Relaxed structures: P6/mmm NdGa2(0001) on Pm-3m Pd3Sn(111)

7 cells of NdGa2(0001) on 4 of Pd3Sn(111), with [1-540] along [10-1]; the film is strained by +0.9% and +0.9% in the plane and −1.0% along its normal. The learned potential PET-MAD placed the film on the substrate, for up to three pairs of terminations. DFT then relaxed up to 6 Å on each side of the interface, with the rest of the substrate held and the rest of the film rigid, and the same atoms of each slab alone.

The interface (42 Ga, 21 Nd, 60 Pd and 20 Sn atoms), relaxed in r2SCAN+rVV10:
143
Lattice="11.2941 0 0 -5.647 9.781 0 0 0 35.84" pbc="T T F"
Sn -0.003 3.262 6.677
Sn 5.644 3.262 6.677
Sn -2.827 8.152 6.677
Sn 2.82 8.152 6.677
Pd 1.412 0.815 6.767
Pd 4.245 0.813 6.775
Pd 7.059 0.815 6.767
Pd 9.892 0.813 6.775
Pd 2.825 3.265 6.767
Pd 8.472 3.265 6.767
Pd -1.411 5.705 6.767
Pd 1.421 5.703 6.775
Pd 4.236 5.705 6.767
Pd 7.068 5.703 6.775
Pd 0.001 8.155 6.767
Pd 5.648 8.155 6.767
Pd 1.4 2.45 9.017
Pd 7.047 2.45 9.017
Pd -1.41 2.452 9.022
Pd 4.237 2.452 9.022
Sn -2.82 4.889 8.999
Pd -0.001 4.886 9.022
Sn 2.827 4.889 8.999
Pd 5.646 4.886 9.022
Pd -4.234 7.342 9.022
Pd -1.423 7.34 9.017
Pd 1.413 7.342 9.022
Pd 4.224 7.34 9.017
Sn -5.644 9.78 8.999
Pd -2.824 9.776 9.022
Sn 0.003 9.78 8.999
Pd 2.823 9.776 9.022
Pd 0 1.63 11.304
Sn 2.824 1.63 11.304
Pd 5.647 1.63 11.304
Sn 8.471 1.63 11.304
Pd -1.412 4.075 11.304
Pd 1.412 4.075 11.304
Pd 4.235 4.075 11.304
Pd 7.059 4.075 11.304
Pd -2.824 6.521 11.304
Sn 0 6.521 11.304
Pd 2.824 6.521 11.304
Sn 5.647 6.521 11.304
Pd -4.235 8.966 11.304
Pd -1.412 8.966 11.304
Pd 1.412 8.966 11.304
Pd 4.235 8.966 11.304
Sn 5.643 3.245 13.522
Pd 1.457 0.812 13.591
Pd 7.096 0.796 13.625
Pd 9.864 0.852 13.593
Pd 2.814 3.241 13.615
Sn 0.004 3.264 13.622
Pd 8.473 3.268 13.637
Pd -1.429 5.728 13.584
Pd 1.388 5.662 13.59
Pd 4.218 5.714 13.64
Pd 7.057 5.746 13.61
Pd 0.04 8.143 13.566
Sn 2.842 8.149 13.612
Pd 5.634 8.12 13.612
Sn -2.832 8.156 13.612
Pd 4.245 0.795 13.66
Sn -0.007 0.015 15.668
Pd 7 2.41 15.907
Pd 4.221 2.506 15.929
Pd -0.065 4.929 15.934
Sn 2.829 4.908 15.886
Pd 5.703 4.85 15.853
Sn 8.468 4.872 15.868
Pd 1.426 7.293 15.856
Pd -1.385 7.394 15.857
Sn 0.024 9.757 15.873
Pd -1.38 2.441 16.046
Pd 1.435 2.428 16.013
Pd 8.493 0.035 16.079
Pd 7.035 7.313 16.111
Pd 4.249 7.356 16.094
Pd -2.86 9.767 16.093
Nd 8.215 2.512 18.426
Nd 5.046 5.546 18.439
Nd 4.031 1.301 18.462
Nd 0.84 3.991 18.463
Nd -2.304 6.952 18.477
Nd 1.845 8.209 18.462
Nd -5.496 9.602 18.65
Ga 5.768 3.117 20.539
Ga 7.397 4.961 20.533
Ga 2.548 5.895 20.542
Ga -0.663 8.712 20.549
Ga 8.996 0.304 20.616
Ga 6.568 0.787 20.588
Ga 1.731 1.739 20.627
Ga -0.696 2.181 20.613
Ga 3.356 3.591 20.614
Ga -1.494 4.517 20.599
Ga 0.126 6.374 20.567
Ga 4.174 7.751 20.64
Ga -3.088 9.184 20.629
Ga 6.604 7.301 20.656
Nd 4.172 1.253 22.76
Nd 8.185 2.655 22.753
Nd 0.937 4.055 22.759
Nd 4.971 5.432 22.756
Nd -2.283 6.836 22.757
Nd 1.735 8.232 22.754
Nd -5.521 9.637 22.783
Ga 9.002 0.319 24.835
Ga 6.582 0.785 24.835
Ga 1.742 1.717 24.835
Ga -0.678 2.182 24.835
Ga 5.776 3.114 24.835
Ga 3.355 3.58 24.835
Ga -1.485 4.511 24.835
Ga 7.389 4.977 24.835
Ga 2.549 5.908 24.835
Ga 0.129 6.374 24.835
Ga 6.582 7.306 24.835
Ga 4.162 7.771 24.835
Ga -0.678 8.703 24.835
Ga -3.098 9.169 24.835
Nd 4.169 1.251 27.048
Nd 8.203 2.648 27.048
Nd 0.942 4.045 27.048
Nd 4.976 5.442 27.048
Nd -2.285 6.84 27.048
Nd 1.749 8.237 27.048
Nd -5.512 9.634 27.048
Ga 9.006 0.311 28.95
Ga 6.584 0.776 28.951
Ga 1.745 1.708 28.95
Ga -0.677 2.174 28.951
Ga 5.779 3.106 28.95
Ga 3.357 3.571 28.951
Ga -1.482 4.503 28.95
Ga 7.391 4.968 28.951
Ga 2.552 5.9 28.95
Ga 0.13 6.365 28.951
Ga 6.585 7.297 28.95
Ga 4.164 7.763 28.951
Ga -0.675 8.695 28.95
Ga -3.097 9.16 28.951

The strained slab of P6/mmm NdGa2(0001) alone (42 Ga and 21 Nd atoms), relaxed in r2SCAN+rVV10:
63
Lattice="11.2941 0 0 -5.647 9.781 0 0 0 24" pbc="T T F"
Nd 4.167 1.245 6.999
Nd 8.2 2.642 6.999
Nd 0.941 4.041 7
Nd 4.973 5.437 6.999
Nd -2.287 6.834 6.999
Nd 1.748 8.23 6.999
Nd -5.514 9.628 6.999
Ga 6.589 0.775 8.836
Ga -0.671 2.172 8.836
Ga 3.362 3.569 8.839
Ga 7.396 4.966 8.837
Ga 0.135 6.364 8.84
Ga 4.169 7.761 8.839
Ga -3.091 9.158 8.838
Ga 9.002 0.314 8.961
Ga 1.742 1.711 8.96
Ga 5.776 3.108 8.961
Ga -1.485 4.505 8.961
Ga 2.549 5.903 8.959
Ga 6.582 7.3 8.96
Ga -0.678 8.698 8.96
Nd 4.162 1.245 11.103
Nd 8.196 2.642 11.103
Nd 0.935 4.039 11.103
Nd 4.968 5.436 11.103
Nd -2.292 6.834 11.103
Nd 1.742 8.231 11.103
Nd -5.519 9.628 11.103
Ga 9.001 0.315 13.15
Ga 6.581 0.781 13.15
Ga 1.741 1.712 13.15
Ga -0.679 2.178 13.15
Ga 5.774 3.11 13.15
Ga 3.354 3.575 13.15
Ga -1.486 4.507 13.15
Ga 7.388 4.973 13.15
Ga 2.547 5.904 13.15
Ga 0.127 6.37 13.15
Ga 6.581 7.301 13.15
Ga 4.161 7.767 13.15
Ga -0.68 8.699 13.15
Ga -3.1 9.165 13.15
Nd 4.168 1.246 15.363
Nd 8.201 2.644 15.363
Nd 0.941 4.041 15.363
Nd 4.974 5.438 15.363
Nd -2.286 6.836 15.363
Nd 1.747 8.233 15.363
Nd -5.513 9.63 15.363
Ga 9.004 0.307 17.265
Ga 6.583 0.772 17.266
Ga 1.744 1.704 17.265
Ga -0.678 2.169 17.266
Ga 5.777 3.101 17.265
Ga 3.356 3.567 17.266
Ga -1.483 4.498 17.265
Ga 7.389 4.964 17.266
Ga 2.55 5.896 17.265
Ga 0.129 6.361 17.266
Ga 6.584 7.293 17.265
Ga 4.162 7.759 17.266
Ga -0.676 8.69 17.265
Ga -3.098 9.156 17.266

The interface (42 Ga, 21 Nd, 60 Pd and 20 Sn atoms), relaxed in r2SCAN+rVV10:
143
Lattice="11.2941 0 0 -5.647 9.781 0 0 0 35.84" pbc="T T F"
Sn -0.003 3.262 6.78
Sn 5.644 3.262 6.78
Sn -2.827 8.152 6.78
Sn 2.82 8.152 6.78
Pd 1.412 0.815 6.87
Pd 4.245 0.813 6.877
Pd 7.059 0.815 6.87
Pd 9.892 0.813 6.877
Pd 2.825 3.265 6.87
Pd 8.472 3.265 6.87
Pd -1.411 5.705 6.87
Pd 1.421 5.703 6.877
Pd 4.236 5.705 6.87
Pd 7.068 5.703 6.877
Pd 0.001 8.155 6.87
Pd 5.648 8.155 6.87
Pd 1.4 2.45 9.12
Pd 7.047 2.45 9.12
Pd -1.41 2.452 9.124
Pd 4.237 2.452 9.124
Sn -2.82 4.889 9.101
Pd -0.001 4.886 9.125
Sn 2.827 4.889 9.101
Pd 5.646 4.886 9.125
Pd -4.234 7.342 9.124
Pd -1.423 7.34 9.12
Pd 1.413 7.342 9.124
Pd 4.224 7.34 9.12
Sn -5.644 9.78 9.101
Pd -2.824 9.776 9.125
Sn 0.003 9.78 9.101
Pd 2.823 9.776 9.125
Pd 0 1.63 11.406
Sn 2.824 1.63 11.406
Pd 5.647 1.63 11.406
Sn 8.471 1.63 11.406
Pd -1.412 4.075 11.406
Pd 1.412 4.075 11.406
Pd 4.235 4.075 11.406
Pd 7.059 4.075 11.406
Pd -2.824 6.521 11.406
Sn 0 6.521 11.406
Pd 2.824 6.521 11.406
Sn 5.647 6.521 11.406
Pd -4.235 8.966 11.406
Pd -1.412 8.966 11.406
Pd 1.412 8.966 11.406
Pd 4.235 8.966 11.406
Pd 4.188 0.764 13.69
Pd 9.84 0.804 13.65
Pd 1.389 0.873 13.696
Pd 7.032 0.871 13.716
Pd 2.886 3.243 13.692
Sn 5.656 3.248 13.727
Sn 0.004 3.277 13.733
Pd 1.367 5.655 13.72
Pd 4.236 5.745 13.653
Sn -2.843 8.145 13.733
Pd 0.028 8.124 13.651
Pd 5.706 8.146 13.716
Sn 2.821 8.159 13.706
Pd 8.423 3.254 13.765
Pd -1.387 5.673 13.762
Pd 7.068 5.749 13.766
Sn 8.467 4.888 15.912
Sn 2.834 4.96 15.856
Sn 0.053 9.735 15.852
Sn 5.57 9.765 15.858
Pd 2.642 0.019 16.041
Pd 8.444 0.044 16.049
Pd 4.309 2.269 16.035
Pd -1.336 2.4 15.989
Pd 1.531 2.575 16.04
Pd 5.544 4.841 15.989
Pd 1.406 7.314 16.026
Pd 4.274 7.341 16.027
Pd -1.401 7.436 15.987
Pd -0.094 4.927 16.461
Pd 7.095 7.203 16.55
Pd 7.144 2.558 16.613
Ga 2.821 8.123 18.097
Ga 0.297 2.045 18.187
Ga 4.477 3.554 18.198
Ga -1.968 8.953 18.188
Ga 1.967 3.868 18.343
Ga -4.376 9.485 18.341
Ga 7.636 0.652 18.436
Ga 5.214 1.197 18.351
Ga 9.188 2.546 18.383
Ga 6.118 5.383 18.378
Ga 1.213 6.243 18.39
Ga -1.206 6.608 18.352
Ga 5.231 7.662 18.413
Ga 8.454 4.842 18.815
Nd 2.816 1.587 20.213
Nd 10.08 0.2 20.283
Nd 6.792 2.95 20.334
Nd -0.352 4.362 20.33
Nd 3.618 5.784 20.275
Nd -3.646 7.246 20.33
Nd 0.378 8.575 20.279
Ga 7.652 0.659 22.437
Ga 5.232 1.125 22.437
Ga 0.392 2.057 22.437
Ga 9.265 2.522 22.437
Ga 4.425 3.454 22.437
Ga 2.005 3.92 22.437
Ga 8.459 4.851 22.437
Ga 6.039 5.317 22.437
Ga 1.198 6.249 22.437
Ga -1.222 6.714 22.437
Ga 5.232 7.646 22.437
Ga 2.812 8.111 22.437
Ga -2.029 9.043 22.437
Ga -4.449 9.509 22.437
Nd 10.08 0.195 24.63
Nd 2.82 1.592 24.63
Nd 6.853 2.99 24.63
Nd -0.407 4.387 24.63
Nd 3.626 5.784 24.63
Nd -3.634 7.181 24.63
Nd 0.399 8.579 24.63
Ga 5.235 1.122 26.938
Ga 9.268 2.52 26.938
Ga 2.008 3.917 26.938
Ga 6.041 5.314 26.938
Ga -1.219 6.712 26.938
Ga 2.815 8.109 26.938
Ga -4.446 9.506 26.938
Ga 7.654 0.657 26.973
Ga 0.393 2.054 26.973
Ga 4.427 3.452 26.973
Ga 8.46 4.849 26.973
Ga 1.2 6.246 26.973
Ga 5.233 7.644 26.973
Ga -2.027 9.041 26.973
Nd 10.074 0.196 28.892
Nd 2.814 1.593 28.892
Nd 6.847 2.991 28.892
Nd -0.413 4.388 28.892
Nd 3.62 5.785 28.892
Nd -3.64 7.182 28.892
Nd 0.393 8.58 28.892

The strained slab of P6/mmm NdGa2(0001) alone (42 Ga and 21 Nd atoms), relaxed in r2SCAN+rVV10:
63
Lattice="11.2941 0 0 -5.647 9.781 0 0 0 24" pbc="T T F"
Ga 7.657 0.641 6.848
Ga 5.234 1.102 6.85
Ga 0.396 2.039 6.848
Ga 9.268 2.499 6.849
Ga 4.43 3.436 6.849
Ga 2.007 3.897 6.849
Ga 8.463 4.833 6.848
Ga 1.203 6.231 6.848
Ga -1.219 6.691 6.849
Ga 5.237 7.628 6.848
Ga -2.024 9.025 6.848
Ga -4.446 9.486 6.849
Ga 6.041 5.294 6.85
Ga 2.814 8.089 6.85
Nd 10.076 0.174 8.665
Nd 2.815 1.571 8.665
Nd 6.849 2.968 8.665
Nd -0.411 4.365 8.665
Nd 3.622 5.763 8.664
Nd -3.638 7.16 8.665
Nd 0.395 8.557 8.665
Ga 7.655 0.64 10.826
Ga 5.235 1.105 10.826
Ga 0.394 2.037 10.826
Ga 9.268 2.503 10.826
Ga 4.428 3.434 10.826
Ga 2.008 3.9 10.826
Ga 8.461 4.832 10.826
Ga 6.041 5.297 10.826
Ga 1.201 6.229 10.826
Ga -1.219 6.695 10.826
Ga 5.235 7.626 10.826
Ga 2.814 8.092 10.826
Ga -2.026 9.023 10.826
Ga -4.446 9.489 10.826
Nd 10.083 0.175 13.019
Nd 2.822 1.573 13.019
Nd 6.856 2.97 13.019
Nd -0.405 4.367 13.019
Nd 3.629 5.765 13.019
Nd -3.631 7.162 13.019
Nd 0.402 8.559 13.019
Ga 5.237 1.103 15.326
Ga 9.271 2.5 15.326
Ga 2.011 3.897 15.326
Ga 6.044 5.295 15.326
Ga -1.216 6.692 15.326
Ga 2.817 8.089 15.326
Ga -4.443 9.487 15.326
Ga 7.656 0.637 15.361
Ga 0.396 2.035 15.361
Ga 4.43 3.432 15.361
Ga 8.463 4.829 15.361
Ga 1.203 6.227 15.361
Ga 5.236 7.624 15.361
Ga -2.024 9.021 15.361
Nd 10.077 0.176 17.28
Nd 2.816 1.574 17.28
Nd 6.85 2.971 17.28
Nd -0.411 4.368 17.28
Nd 3.623 5.766 17.28
Nd -3.638 7.163 17.28
Nd 0.396 8.56 17.28
